Relaxed point defects in KCuHfS3 (P21/m)

Each is one defect in a periodic cell, named by the atoms that it adds and removes. Nearby atoms may have rearranged, and its site needn't be the most stable one. Unless it was free, the lattice is the bulk crystal's, which may come from another functional.

One S vacancy (Cu8Hf8K8S23, charge +2), loosely relaxed in r2SCAN:
47
Lattice="-5.1662 0 -8.4766 8.4311 -7.4789 0.0445 -8.4311 -7.4789 -0.0445" pbc="T T T"
Hf -8.357 -6.546 -7.576
S -6.649 -12.132 -7.326
S -6.649 -8.373 -7.346
S 1.781 -8.443 -7.273
S -6.649 -4.72 -7.339
S -1.675 -12.25 -7.201
S -1.701 -8.422 -7.198
S -10.105 -8.324 -7.248
S -1.702 -4.668 -7.2
Hf -8.362 -10.298 -7.136
Hf 0.066 -10.276 -7.091
Hf 0.074 -6.545 -7.05
K -4.226 -14.025 -6.34
K -4.082 -10.327 -6.287
K -4.134 -6.542 -6.327
K -4.088 -2.761 -6.293
Cu -6.926 -8.733 -5.167
Cu -6.926 -4.358 -5.162
Cu 1.243 -4.652 -5.055
Cu 1.23 -8.45 -5.047
S -0.11 -10.362 -4.604
S -0.061 -6.547 -4.592
S -0.102 -2.736 -4.606
S -5.118 -12.16 -3.853
S -5.106 -8.458 -3.877
S -5.105 -4.637 -3.874
S 3.306 -8.414 -3.807
Cu -6.105 -6.549 -3.351
Cu -6.467 -10.361 -3.339
Cu 1.955 -10.215 -3.288
Cu 1.981 -6.545 -3.346
K -1.007 -8.436 -2.202
K -1.012 -4.663 -2.21
K -1.047 -12.123 -2.094
K -1.05 -0.973 -2.093
Hf -5.343 -8.512 -1.38
S -3.465 -6.548 -1.449
Hf -5.341 -4.587 -1.378
S -3.501 -10.265 -1.26
Hf 3.184 -8.376 -1.341
S -6.991 -6.548 -1.267
Hf 3.182 -4.722 -1.342
S -3.498 -2.83 -1.258
S 4.978 -6.547 -1.21
S 1.431 -10.258 -1.08
S 1.452 -6.548 -1.115
S 1.428 -2.836 -1.088

One S vacancy (Cu8Hf8K8S23, charge -2), relaxed in r2SCAN:
47
Lattice="-5.1662 0 -8.4766 8.4311 -7.4789 0.0445 -8.4311 -7.4789 -0.0445" pbc="T T T"
S -6.578 -8.414 -7.367
Hf -8.355 -6.561 -7.361
S -6.587 -4.681 -7.357
S -6.665 -12.148 -7.311
S 1.758 -8.423 -7.266
S -1.732 -12.222 -7.194
S -10.166 -8.354 -7.236
S -1.7 -8.446 -7.198
S -1.706 -4.643 -7.195
Hf 0.083 -10.42 -7.087
Hf -8.349 -10.154 -7.134
Hf 0.055 -6.535 -7.065
K -4.234 -14.024 -6.375
K -4.175 -10.28 -6.343
K -4.179 -6.545 -6.345
K -4.181 -2.804 -6.348
Cu -7.3 -7.892 -5.19
Cu -7.314 -5.22 -5.191
Cu 1.235 -8.481 -5.044
Cu 1.239 -4.616 -5.042
S -0.005 -10.487 -4.602
S -0.065 -6.546 -4.575
S 0 -2.603 -4.608
S -5.104 -12.141 -3.863
S -5.1 -8.392 -3.863
S -5.106 -4.701 -3.866
S 3.331 -8.431 -3.821
Cu 2.007 -10.332 -3.365
Cu -6.425 -10.241 -3.416
Cu 2.023 -6.551 -3.35
Cu -6.457 -6.548 -3.386
K -0.963 -12.178 -2.084
K -0.95 -8.465 -2.149
K -0.951 -4.643 -2.148
K -0.973 -0.919 -2.096
Hf -5.219 -8.363 -1.41
S -3.35 -6.55 -1.362
Hf -5.217 -4.748 -1.412
S -3.417 -10.279 -1.262
Hf 3.207 -8.474 -1.328
Hf 3.207 -4.597 -1.326
S -3.424 -2.818 -1.256
S -7.007 -6.548 -1.189
S 4.976 -6.543 -1.192
S 1.484 -10.301 -1.127
S 1.517 -6.546 -1.125
S 1.468 -2.789 -1.134

One S vacancy (Cu8Hf8K8S23, charge +1, atomic moments summing to 0.5 μB), loosely relaxed in r2SCAN:
47
Lattice="-5.1662 0 -8.4766 8.4311 -7.4789 0.0445 -8.4311 -7.4789 -0.0445" pbc="T T T"
S -6.627 -8.401 -7.357
Hf -8.338 -6.542 -7.399
S -6.623 -4.69 -7.354
S -6.639 -12.141 -7.32
S 1.787 -8.433 -7.272
S -1.678 -12.23 -7.185
S -1.689 -8.427 -7.198
S -10.102 -8.343 -7.233
S -1.693 -4.664 -7.198
Hf -8.338 -10.278 -7.119
Hf 0.092 -10.301 -7.075
Hf 0.073 -6.543 -7.055
K -4.202 -14.026 -6.344
K -4.117 -10.295 -6.298
K -4.143 -6.543 -6.321
K -4.122 -2.793 -6.304
Cu -7.08 -8.412 -5.132
Cu -7.082 -4.682 -5.13
Cu 1.236 -8.456 -5.044
Cu 1.244 -4.644 -5.047
S -0.066 -10.395 -4.603
S -0.061 -6.548 -4.591
S -0.06 -2.702 -4.603
S -5.114 -12.15 -3.86
S -5.119 -8.412 -3.871
S -5.12 -4.677 -3.869
S 3.315 -8.421 -3.817
Cu -6.386 -6.547 -3.461
Cu -6.436 -10.295 -3.387
Cu 1.993 -6.546 -3.351
Cu 1.991 -10.277 -3.34
K -0.997 -8.443 -2.194
K -0.999 -4.661 -2.196
K -1.025 -12.159 -2.135
K -1.031 -0.942 -2.132
Hf -5.291 -8.453 -1.41
S -3.439 -6.549 -1.355
Hf -5.289 -4.643 -1.406
S -3.476 -10.267 -1.255
Hf 3.189 -8.408 -1.347
Hf 3.189 -4.689 -1.346
S -3.474 -2.829 -1.253
S -6.982 -6.547 -1.244
S 4.974 -6.549 -1.21
S 1.458 -10.283 -1.11
S 1.473 -6.548 -1.12
S 1.458 -2.811 -1.113

One S vacancy (Cu8Hf8K8S23, charge -1, atomic moments summing to 0.6 μB), relaxed in r2SCAN:
47
Lattice="-5.1662 0 -8.4766 8.4311 -7.4789 0.0445 -8.4311 -7.4789 -0.0445" pbc="T T T"
S -6.602 -8.423 -7.373
S -6.609 -4.669 -7.365
S -6.655 -12.152 -7.312
S 1.774 -8.421 -7.267
Hf -8.349 -6.554 -7.346
S -1.703 -12.21 -7.195
S -10.136 -8.364 -7.237
S -1.695 -8.433 -7.193
S -1.696 -4.658 -7.191
Hf 0.094 -10.359 -7.069
Hf -8.336 -10.213 -7.116
Hf 0.062 -6.542 -7.054
K -4.205 -14.024 -6.36
K -4.16 -10.278 -6.322
K -4.18 -6.544 -6.33
K -4.163 -2.808 -6.327
Cu -7.292 -7.893 -5.192
Cu -7.303 -5.213 -5.192
Cu 1.241 -8.477 -5.042
Cu 1.242 -4.619 -5.041
S -0.003 -10.476 -4.603
S -0.06 -6.547 -4.578
S 0.002 -2.614 -4.607
S -5.106 -12.149 -3.862
S -5.115 -8.4 -3.868
S -5.119 -4.691 -3.871
S 3.327 -8.422 -3.818
Cu -6.426 -10.258 -3.41
Cu 2.004 -10.315 -3.362
Cu -6.458 -6.547 -3.385
Cu 2.011 -6.549 -3.348
K -0.974 -8.467 -2.177
K -0.976 -4.64 -2.176
K -0.97 -12.185 -2.115
K -0.977 -0.915 -2.12
Hf -5.231 -8.397 -1.428
S -3.382 -6.549 -1.361
Hf -5.229 -4.703 -1.429
S -3.438 -10.287 -1.255
Hf 3.201 -8.443 -1.337
Hf 3.202 -4.646 -1.336
S -3.439 -2.808 -1.252
S -6.978 -6.547 -1.181
S 4.98 -6.548 -1.194
S 1.484 -10.293 -1.123
S 1.495 -6.547 -1.121
S 1.478 -2.801 -1.127

One Hf vacancy (Cu8Hf7K8S24, charge -4), loosely relaxed in r2SCAN:
47
Lattice="-5.1662 0 -8.4766 8.4311 -7.4789 0.0445 -8.4311 -7.4789 -0.0445" pbc="T T T"
S -6.647 -12.218 -7.342
S -10.196 -8.567 -7.292
S -6.547 -8.607 -7.326
S 1.784 -8.354 -7.297
S -6.549 -4.481 -7.325
S -1.759 -12.006 -7.248
S -1.724 -8.373 -7.236
S -1.725 -4.724 -7.241
Hf 0.101 -10.401 -7.085
Hf -8.333 -10.169 -7.134
Hf 0.06 -6.545 -7.078
K -4.382 -6.543 -6.371
K -3.955 -14.024 -6.315
K -4.157 -10.275 -6.324
K -4.16 -2.815 -6.318
Cu -7.266 -8.398 -5.147
Cu 1.249 -8.393 -5.082
Cu -7.256 -4.703 -5.141
Cu 1.242 -4.707 -5.083
S -0.099 -10.233 -4.595
S -0.105 -6.55 -4.588
S -0.1 -2.865 -4.597
S -8.482 -6.55 -4.503
S -5.081 -12.18 -3.898
S -5.117 -8.438 -3.856
S -5.11 -4.655 -3.853
S 3.349 -8.39 -3.849
Cu -6.438 -10.314 -3.467
Cu 1.999 -10.262 -3.418
Cu -6.48 -6.546 -3.367
Cu 1.996 -6.546 -3.387
K -0.947 -12.18 -2.17
K -0.938 -0.927 -2.168
K -1.013 -8.423 -2.053
K -1.015 -4.68 -2.047
Hf 3.189 -8.444 -1.355
Hf 3.189 -4.649 -1.358
S -3.421 -10.333 -1.299
Hf -5.128 -8.346 -1.339
S -3.431 -6.546 -1.343
Hf -5.133 -4.747 -1.338
S -3.425 -2.764 -1.296
S 1.485 -10.274 -1.19
S 1.473 -6.545 -1.166
S 4.968 -6.549 -1.24
S 1.487 -2.823 -1.193
S -6.908 -6.545 -1.107

One Hf vacancy (Cu8Hf7K8S24, charge -3, atomic moments summing to 0.8 μB), loosely relaxed in r2SCAN:
47
Lattice="-5.1662 0 -8.4766 8.4311 -7.4789 0.0445 -8.4311 -7.4789 -0.0445" pbc="T T T"
S -6.648 -12.208 -7.332
S -1.754 -12.027 -7.254
S -6.547 -8.584 -7.306
S -10.183 -8.54 -7.268
S 1.778 -8.356 -7.299
S -6.539 -4.466 -7.342
S -1.726 -8.379 -7.249
S -1.722 -4.708 -7.234
Hf 0.09 -10.385 -7.123
Hf -8.325 -10.165 -7.142
Hf 0.054 -6.542 -7.08
K -4.337 -6.536 -6.39
K -3.991 -14.019 -6.328
K -4.145 -10.281 -6.336
K -4.149 -2.806 -6.314
Cu -7.255 -4.705 -5.18
Cu -7.216 -8.386 -5.1
Cu 1.238 -8.402 -5.083
Cu 1.24 -4.702 -5.071
S -0.095 -10.286 -4.615
S -0.104 -6.55 -4.587
S -0.078 -2.812 -4.586
S -8.443 -6.542 -4.534
S -5.078 -12.173 -3.89
S 3.341 -8.396 -3.855
S -5.169 -4.686 -3.864
S -5.108 -8.44 -3.838
Cu -6.425 -10.337 -3.458
Cu 1.992 -10.249 -3.415
Cu -6.469 -6.611 -3.412
Cu 1.996 -6.548 -3.387
K -0.954 -12.187 -2.132
K -1.017 -8.416 -2.064
K -1.014 -4.684 -2.061
K -0.95 -0.928 -2.118
Hf 3.177 -8.433 -1.363
S -3.451 -6.541 -1.354
S -3.426 -10.321 -1.293
Hf -5.129 -8.349 -1.283
Hf -5.148 -4.741 -1.312
Hf 3.187 -4.659 -1.347
S -3.442 -2.779 -1.325
S 1.478 -10.271 -1.188
S 1.466 -6.543 -1.167
S 4.971 -6.549 -1.245
S 1.496 -2.82 -1.18
S -6.918 -6.558 -1.121

One interstitial S atom (Cu8Hf8K8S25, charge -2), loosely relaxed in r2SCAN:
49
Lattice="-5.1662 0 -8.4766 8.4311 -7.4789 0.0445 -8.4311 -7.4789 -0.0445" pbc="T T T"
S 1.706 -8.443 -7.351
S -6.723 -4.646 -7.384
S -6.757 -12.146 -7.35
S -6.758 -8.419 -7.341
S -10.24 -8.224 -7.325
S -1.799 -4.875 -7.313
S -1.781 -12.146 -7.214
S -1.785 -8.421 -7.218
Hf -0.048 -10.281 -7.072
Hf -8.352 -6.57 -7.127
Hf 0.078 -6.518 -7.096
K -4.417 -2.788 -6.741
Hf -8.895 -10.293 -6.632
K -4.247 -14.054 -6.4
K -4.29 -10.274 -6.413
K -4.229 -6.49 -6.371
Cu 1.238 -8.457 -5.104
Cu -6.986 -8.242 -5.112
Cu 1.433 -4.836 -5.078
Cu -7.202 -4.63 -5.14
S -2.223 -2.859 -4.935
S -0.136 -10.28 -4.589
S -0.023 -6.565 -4.603
S -8.46 -6.521 -4.638
S -7.763 -10.277 -4.45
S -4.787 -12.284 -3.877
S 3.301 -8.443 -3.851
S -4.783 -8.264 -3.86
S -5.141 -4.641 -3.891
Cu -5.798 -10.274 -3.422
Cu 1.956 -10.278 -3.377
Cu 2.061 -6.555 -3.381
Cu -6.372 -6.526 -3.411
K -1.13 -4.55 -2.488
K -1.149 -1.072 -2.519
K -1.056 -12.178 -2.121
K -1.063 -8.394 -2.126
Hf -5.134 -8.402 -1.408
Hf 3.152 -8.409 -1.382
Hf -5.279 -4.684 -1.423
Hf 3.294 -4.696 -1.381
S -3.422 -6.452 -1.27
S 1.606 -2.802 -1.282
S 1.418 -10.284 -1.156
S -6.966 -6.585 -1.224
S 5.009 -6.644 -1.242
S 1.463 -6.509 -1.19
S -3.531 -2.81 -1.249
S -3.452 -10.285 -1.004

One interstitial S atom (Cu8Hf8K8S25, charge -1, atomic moments summing to 0.7 μB), relaxed in r2SCAN:
49
Lattice="-5.1662 0 -8.4766 8.4311 -7.4789 0.0445 -8.4311 -7.4789 -0.0445" pbc="T T T"
S -6.771 -12.119 -7.358
S -6.77 -8.45 -7.354
S -6.694 -4.661 -7.386
S 1.736 -8.428 -7.346
S -10.238 -8.277 -7.333
S -1.804 -4.812 -7.304
S -1.759 -12.147 -7.228
S -1.763 -8.418 -7.229
Hf -0.008 -10.281 -7.089
Hf -8.366 -6.554 -7.139
Hf 0.062 -6.536 -7.099
Hf -8.742 -10.287 -6.822
K -4.335 -2.799 -6.558
K -4.226 -14.035 -6.397
K -4.253 -10.278 -6.414
K -4.218 -6.523 -6.382
Cu 1.244 -8.445 -5.106
Cu -7.029 -8.253 -5.119
Cu 1.394 -4.836 -5.081
Cu -7.19 -4.644 -5.148
S -1.951 -2.83 -4.809
S -8.483 -6.524 -4.657
S -0.118 -10.283 -4.612
S -0.051 -6.566 -4.615
S -7.888 -10.283 -4.495
S -4.901 -12.263 -3.899
S 3.309 -8.444 -3.86
S -4.897 -8.297 -3.889
S -5.124 -4.637 -3.905
Cu -5.897 -10.28 -3.405
Cu 1.958 -10.28 -3.383
Cu 2.034 -6.577 -3.381
Cu -6.394 -6.508 -3.423
K -1.074 -4.616 -2.328
K -1.078 -0.995 -2.343
K -1.063 -8.407 -2.152
K -1.061 -12.163 -2.15
Hf -5.186 -8.39 -1.416
Hf 3.159 -8.427 -1.388
Hf -5.269 -4.663 -1.432
Hf 3.241 -4.705 -1.381
S -3.446 -6.483 -1.286
S -3.507 -2.805 -1.267
S 1.419 -10.284 -1.162
S -6.972 -6.556 -1.228
S 4.981 -6.61 -1.247
S 1.454 -6.533 -1.185
S 1.552 -2.803 -1.247
S -3.473 -10.285 -1.098

One interstitial K atom (Cu8Hf8K9S24, charge +1), relaxed in r2SCAN:
49
Lattice="-5.1662 0 -8.4766 8.4311 -7.4789 0.0445 -8.4311 -7.4789 -0.0445" pbc="T T T"
S -6.685 -12.151 -7.393
S -6.666 -8.413 -7.369
S -6.684 -4.675 -7.393
S -1.73 -12.157 -7.261
S -10.185 -8.411 -7.292
S -1.747 -8.412 -7.26
S -1.732 -4.668 -7.264
Hf -8.372 -10.283 -7.157
S 1.736 -8.413 -7.246
Hf -8.371 -6.54 -7.155
Hf 0.014 -10.286 -7.099
Hf 0.013 -6.535 -7.099
K -4.291 -13.938 -6.518
K -4.291 -2.882 -6.515
K -4.161 -10.271 -6.339
K -4.163 -6.55 -6.342
Cu -7.176 -4.656 -5.164
Cu -7.174 -8.417 -5.138
Cu 1.119 -8.414 -5.065
Cu 1.254 -4.694 -5.119
S -8.47 -6.526 -4.658
S -0.143 -10.314 -4.637
S -0.146 -6.515 -4.638
S -0.043 -2.825 -4.614
K -2.376 -0.93 -4.229
S -5.108 -12.183 -3.933
S -5.096 -8.412 -3.921
S 3.159 -8.412 -3.883
S -5.105 -4.64 -3.934
Cu -6.396 -10.295 -3.451
Cu -6.393 -6.528 -3.451
Cu 1.92 -10.313 -3.389
Cu 1.915 -6.513 -3.389
K -1.024 -12.135 -2.179
K -1.04 -8.416 -2.191
K -1.026 -4.696 -2.179
K -0.783 -0.937 -1.697
Hf -5.214 -8.416 -1.466
Hf -5.227 -4.649 -1.462
Hf 3.13 -8.415 -1.391
Hf 3.203 -4.7 -1.418
S -3.463 -10.289 -1.296
S 4.975 -6.583 -1.289
S -3.462 -6.538 -1.293
S -3.452 -2.764 -1.334
S 1.452 -10.296 -1.156
S -6.921 -6.516 -1.227
S 1.452 -6.53 -1.156
S 1.509 -2.831 -1.181

One interstitial Cu atom (Cu9Hf8K8S24, charge +1), relaxed in r2SCAN:
49
Lattice="-5.1662 0 -8.4766 8.4311 -7.4789 0.0445 -8.4311 -7.4789 -0.0445" pbc="T T T"
Cu -5.545 -10.284 -8.104
S -6.571 -12.152 -7.388
S -6.566 -8.417 -7.381
S -6.622 -4.672 -7.37
S -10.115 -8.423 -7.288
S 1.81 -8.419 -7.321
S -1.687 -12.17 -7.226
Hf -8.355 -10.282 -7.157
S -1.691 -8.396 -7.224
Hf -8.359 -6.531 -7.163
S -1.684 -4.664 -7.244
Hf 0.115 -10.281 -7.133
Hf 0.072 -6.558 -7.119
K -4.141 -14.031 -6.32
K -4.142 -6.53 -6.321
K -4.136 -2.801 -6.298
K -3.252 -10.28 -5.284
Cu -7.151 -8.42 -5.159
Cu 1.235 -8.412 -5.099
Cu -7.193 -4.683 -5.146
Cu 1.285 -4.667 -5.12
S -8.498 -6.574 -4.7
S -0.064 -6.517 -4.655
S -0.038 -2.807 -4.653
S -0.097 -10.288 -4.639
S -5.14 -12.195 -3.881
S -5.142 -8.367 -3.879
S -5.18 -4.639 -3.853
S 3.25 -8.45 -3.809
Cu -6.422 -10.283 -3.43
Cu 1.959 -6.563 -3.363
Cu -6.477 -6.524 -3.403
Cu 1.889 -10.284 -3.313
K -1.055 -12.255 -2.263
K -1.052 -8.32 -2.26
K -1.051 -4.645 -2.207
K -1.05 -0.975 -2.205
Hf -5.271 -8.421 -1.416
Hf -5.283 -4.713 -1.394
Hf 3.159 -4.672 -1.373
S -3.454 -10.285 -1.329
Hf 3.148 -8.38 -1.35
S -3.487 -6.534 -1.291
S -3.527 -2.806 -1.275
S -7.002 -6.567 -1.172
S 4.945 -6.556 -1.249
S 1.455 -2.806 -1.156
S 1.429 -6.522 -1.131
S 1.38 -10.284 -1.039

One interstitial Hf atom (Cu8Hf9K8S24, charge +4), loosely relaxed in r2SCAN:
49
Lattice="-5.1662 0 -8.4766 8.4311 -7.4789 0.0445 -8.4311 -7.4789 -0.0445" pbc="T T T"
S -6.664 -12.038 -7.333
S -1.618 -8.413 -7.254
S -6.667 -4.786 -7.321
S -1.708 -12.102 -7.223
Hf -8.405 -10.349 -7.233
S -10.37 -8.41 -7.195
S -6.801 -8.411 -7.234
S 1.843 -8.413 -7.205
Hf -8.409 -6.476 -7.235
S -1.703 -4.718 -7.22
Hf 0.116 -10.29 -7.06
Hf 0.117 -6.535 -7.061
K -4.299 -13.797 -6.547
K -4.303 -3.026 -6.548
K -4.127 -10.193 -6.37
K -4.125 -6.622 -6.369
Cu 1.225 -8.41 -5.06
Cu 1.417 -4.771 -5.073
Cu -7.048 -4.594 -5.107
Cu -7.385 -8.413 -4.999
Hf -1.945 -0.93 -4.772
S 0.081 -10.282 -4.562
S -8.806 -6.58 -4.574
S 0.086 -6.536 -4.564
S -0.378 -2.76 -4.533
S 4.047 -8.417 -3.954
S -5.046 -12.087 -3.919
S -5.304 -8.411 -3.944
S -5.058 -4.736 -3.922
Cu 2.29 -10.163 -3.488
Cu 2.288 -6.656 -3.479
Cu -6.468 -10.345 -3.431
Cu -6.473 -6.486 -3.424
K -0.969 -11.989 -2.106
K -0.944 -8.416 -2.144
K -0.973 -4.837 -2.105
K -0.818 -0.934 -1.645
Hf -5.357 -8.413 -1.529
Hf 3.247 -4.735 -1.387
Hf -5.185 -4.614 -1.435
S 1.663 -10.169 -1.285
Hf 3.473 -8.409 -1.339
S 1.659 -6.656 -1.279
S -3.295 -2.872 -1.256
S -3.513 -10.193 -1.242
S -3.513 -6.634 -1.246
S -6.941 -6.464 -1.204
S 5.14 -6.472 -1.213
S 1.49 -2.879 -1.164

One interstitial Hf atom (Cu8Hf9K8S24, charge +3, atomic moments summing to 0.7 μB), loosely relaxed in r2SCAN:
49
Lattice="-5.1662 0 -8.4766 8.4311 -7.4789 0.0445 -8.4311 -7.4789 -0.0445" pbc="T T T"
S -6.668 -12.054 -7.324
S -10.372 -8.443 -7.253
S -1.626 -8.413 -7.262
S -6.713 -4.808 -7.334
S -1.742 -12.111 -7.212
Hf -8.403 -10.349 -7.236
S -6.804 -8.421 -7.24
S 1.817 -8.422 -7.203
S -1.713 -4.715 -7.228
Hf 0.119 -10.353 -7.053
Hf -8.532 -6.583 -7.134
Hf 0.093 -6.549 -7.065
K -4.319 -3.017 -6.562
K -4.321 -13.83 -6.548
K -4.135 -10.187 -6.364
K -4.163 -6.607 -6.39
Cu 1.182 -8.412 -5.06
Cu 1.398 -4.762 -5.062
Cu -7.049 -4.587 -5.121
Cu -7.341 -8.415 -5.001
Hf -10.336 -8.37 -4.841
S 0.064 -10.292 -4.558
S 0.067 -6.525 -4.565
S -8.718 -6.553 -4.524
S -0.363 -2.753 -4.545
S -5.044 -12.091 -3.929
S -5.274 -8.39 -3.925
S 4.041 -8.4 -3.944
S -5.061 -4.724 -3.927
Cu 2.326 -10.126 -3.497
Cu 2.319 -6.693 -3.5
Cu -6.442 -10.327 -3.442
Cu -6.492 -6.482 -3.413
K -0.947 -12 -2.09
K -0.946 -8.404 -2.14
K -0.959 -4.811 -2.081
K -0.811 -0.923 -1.659
Hf -5.3 -8.372 -1.487
Hf 3.467 -8.41 -1.351
Hf 3.236 -4.72 -1.396
Hf -5.16 -4.633 -1.44
S -3.495 -10.205 -1.252
S 1.672 -10.169 -1.299
S 1.656 -6.644 -1.3
S -3.301 -2.867 -1.256
S -3.483 -6.597 -1.249
S -6.928 -6.461 -1.184
S 5.134 -6.468 -1.207
S 1.503 -2.873 -1.185

S in place of one K atom (Cu8Hf8K7S25, charge +1), loosely relaxed in r2SCAN:
48
Lattice="-5.1662 0 -8.4766 8.4311 -7.4789 0.0445 -8.4311 -7.4789 -0.0445" pbc="T T T"
S -6.647 -12.147 -7.359
S -6.612 -8.418 -7.424
S -6.608 -4.676 -7.426
S -1.682 -12.17 -7.293
S -10.117 -8.396 -7.334
S 1.785 -8.422 -7.318
Hf -8.324 -10.237 -7.179
S -1.715 -8.42 -7.176
Hf -8.363 -6.543 -7.186
S -1.715 -4.674 -7.174
Hf 0.111 -10.33 -7.137
Hf 0.16 -6.546 -7.083
K -4.133 -10.457 -6.422
K -4.17 -6.546 -6.35
K -4.136 -2.635 -6.421
Cu -7.139 -8.376 -5.207
Cu -7.134 -4.715 -5.208
Cu 1.268 -8.479 -5.073
Cu 1.269 -4.604 -5.068
S -0.079 -10.32 -4.662
S -8.459 -6.546 -4.713
S -0.087 -2.776 -4.66
S -0.008 -6.546 -4.622
S 4.19 -6.536 -4.565
S -5.119 -12.106 -3.893
S -5.069 -8.465 -3.941
S -5.06 -4.628 -3.945
S 3.315 -8.463 -3.844
Cu -6.544 -10.144 -3.471
Cu -6.372 -6.542 -3.495
Cu 1.903 -10.415 -3.435
Cu 2.066 -6.545 -3.436
K -1.039 -12.198 -2.213
K -1.043 -8.434 -2.23
K -1.046 -4.668 -2.233
K -1.039 -0.894 -2.214
Hf -5.243 -8.386 -1.439
S -3.451 -6.55 -1.353
Hf -5.239 -4.704 -1.441
S -3.478 -10.309 -1.315
S -6.945 -6.543 -1.272
S -3.471 -2.78 -1.317
S 1.468 -10.269 -1.207
Hf 3.2 -8.434 -1.179
S 1.483 -6.543 -1.208
S 4.93 -6.539 -1.218
Hf 3.195 -4.651 -1.174
S 1.463 -2.822 -1.203

S in place of one K atom (Cu8Hf8K7S25, charge -1), loosely relaxed in r2SCAN:
48
Lattice="-5.1662 0 -8.4766 8.4311 -7.4789 0.0445 -8.4311 -7.4789 -0.0445" pbc="T T T"
S -6.691 -12.206 -7.377
S -6.601 -8.466 -7.419
S 1.766 -8.415 -7.36
S -6.582 -4.679 -7.415
S -1.619 -12.197 -7.333
S -10.095 -8.405 -7.323
Hf -8.342 -10.292 -7.172
S -1.738 -8.476 -7.227
Hf -8.319 -6.558 -7.195
S -1.755 -4.674 -7.159
Hf 0.093 -10.314 -7.142
Hf 0.059 -6.596 -7.095
K -4.163 -10.454 -6.478
K -4.15 -6.58 -6.324
K -4.145 -2.555 -6.333
Cu -7.109 -8.454 -5.189
Cu -7.108 -4.697 -5.188
Cu 1.251 -8.431 -5.128
Cu 1.238 -4.732 -5.115
S -0.035 -10.33 -4.675
S -8.408 -6.582 -4.731
S -3.413 -12.67 -4.585
S -0.115 -6.585 -4.62
S -0.032 -2.823 -4.64
S -5.039 -8.467 -3.919
S -5.048 -4.671 -3.941
S -5.243 -12.268 -3.782
S 3.263 -8.411 -3.811
Cu -6.363 -6.569 -3.479
Cu -6.407 -10.25 -3.447
Cu 1.999 -10.319 -3.406
Cu 1.891 -6.636 -3.313
K -1.139 -12.221 -2.333
K -1.103 -0.882 -2.28
K -1.065 -8.523 -2.237
K -1.052 -4.682 -2.218
Hf -5.244 -4.713 -1.464
Hf 3.124 -8.465 -1.369
Hf -5.243 -8.42 -1.436
S -3.437 -6.587 -1.354
S -3.528 -10.368 -1.29
S -6.948 -6.572 -1.268
S -3.475 -2.799 -1.333
S 1.434 -10.362 -1.187
S 4.86 -6.557 -1.196
Hf 3.078 -4.713 -1.216
S 1.417 -2.802 -1.19
S 1.37 -6.601 -1.09

S in place of one K atom (Cu8Hf8K7S25, charge -3), relaxed in r2SCAN:
48
Lattice="-5.1662 0 -8.4766 8.4311 -7.4789 0.0445 -8.4311 -7.4789 -0.0445" pbc="T T T"
S -6.465 -8.531 -7.455
S -6.476 -4.547 -7.458
S -6.736 -12.24 -7.352
S -1.477 -12.243 -7.374
S -9.91 -8.309 -7.397
S 1.691 -8.32 -7.306
Hf -8.097 -6.546 -7.264
Hf -8.328 -10.276 -7.197
Hf 0.101 -10.272 -7.159
S -1.816 -8.513 -7.146
Hf -0.069 -6.532 -7.071
S -1.807 -4.558 -7.145
K -4.109 -6.537 -6.272
K -3.997 -11.112 -6.194
K -4.008 -1.966 -6.176
Cu -6.969 -8.477 -5.227
Cu -6.985 -4.606 -5.236
Cu 1.098 -8.372 -5.08
Cu 1.148 -4.716 -5.074
S -3.006 -14.091 -4.846
S -8.175 -6.545 -4.832
S -0.079 -10.356 -4.676
S -0.041 -2.739 -4.664
S -0.271 -6.531 -4.582
S -4.961 -8.525 -3.925
S -4.98 -4.556 -3.93
S -5.344 -12.199 -3.738
S 3.025 -8.384 -3.686
Cu -6.191 -6.545 -3.528
Cu 1.889 -10.35 -3.3
Cu -6.499 -10.227 -3.337
Cu 1.737 -6.536 -3.244
K -1.444 -12.371 -2.7
K -1.413 -0.741 -2.677
K -1.033 -8.548 -2.197
K -1.03 -4.533 -2.196
Hf -5.202 -4.707 -1.46
Hf -5.19 -8.401 -1.442
S -3.337 -6.536 -1.422
S -3.498 -10.394 -1.313
Hf 2.974 -8.451 -1.288
S -6.911 -6.553 -1.337
Hf 2.996 -4.649 -1.286
S -3.51 -2.701 -1.32
S 1.389 -10.453 -1.066
S 4.729 -6.551 -1.132
S 1.406 -2.645 -1.067
S 1.269 -6.536 -1.008

S in place of one K atom (Cu8Hf8K7S25, charge -2, atomic moments summing to 0.6 μB), relaxed in r2SCAN:
48
Lattice="-5.1662 0 -8.4766 8.4311 -7.4789 0.0445 -8.4311 -7.4789 -0.0445" pbc="T T T"
S -6.579 -8.474 -7.448
S -10.105 -8.337 -7.388
Hf -8.289 -6.558 -7.42
S -6.594 -4.618 -7.441
S -6.749 -12.191 -7.344
S -1.67 -12.237 -7.339
S 1.679 -8.383 -7.3
Hf -8.409 -10.253 -7.2
Hf 0.016 -10.315 -7.156
S -1.812 -8.467 -7.226
S -1.808 -4.615 -7.225
Hf -0.037 -6.541 -7.091
K -4.193 -6.538 -6.367
K -4.135 -10.605 -6.33
K -4.141 -2.472 -6.326
Cu -7.137 -8.498 -5.228
Cu -7.157 -4.59 -5.217
Cu 1.137 -8.41 -5.086
Cu 1.142 -4.681 -5.085
S -8.371 -6.549 -4.88
S -0.148 -10.333 -4.664
S -0.135 -2.75 -4.665
S -0.218 -6.546 -4.611
S -1.902 -14.039 -4.239
S -5.117 -8.442 -3.967
S -5.129 -4.645 -3.966
S -5.242 -12.19 -3.878
S 3.18 -8.376 -3.829
Cu -6.426 -6.55 -3.488
Cu -6.487 -10.28 -3.441
Cu 1.935 -10.286 -3.391
Cu 1.845 -6.541 -3.352
K -1.036 -8.478 -2.209
K -1.033 -4.608 -2.212
K -1.035 -12.142 -2.027
K -1.031 -0.951 -2.012
Hf -5.254 -8.384 -1.469
S -3.398 -6.541 -1.465
Hf -5.263 -4.721 -1.468
Hf 3.084 -8.427 -1.378
Hf 3.093 -4.646 -1.38
S -3.502 -10.319 -1.334
S -6.994 -6.549 -1.289
S -3.514 -2.774 -1.331
S 1.421 -10.325 -1.159
S 4.826 -6.547 -1.181
S 1.418 -2.763 -1.163
S 1.362 -6.541 -1.12
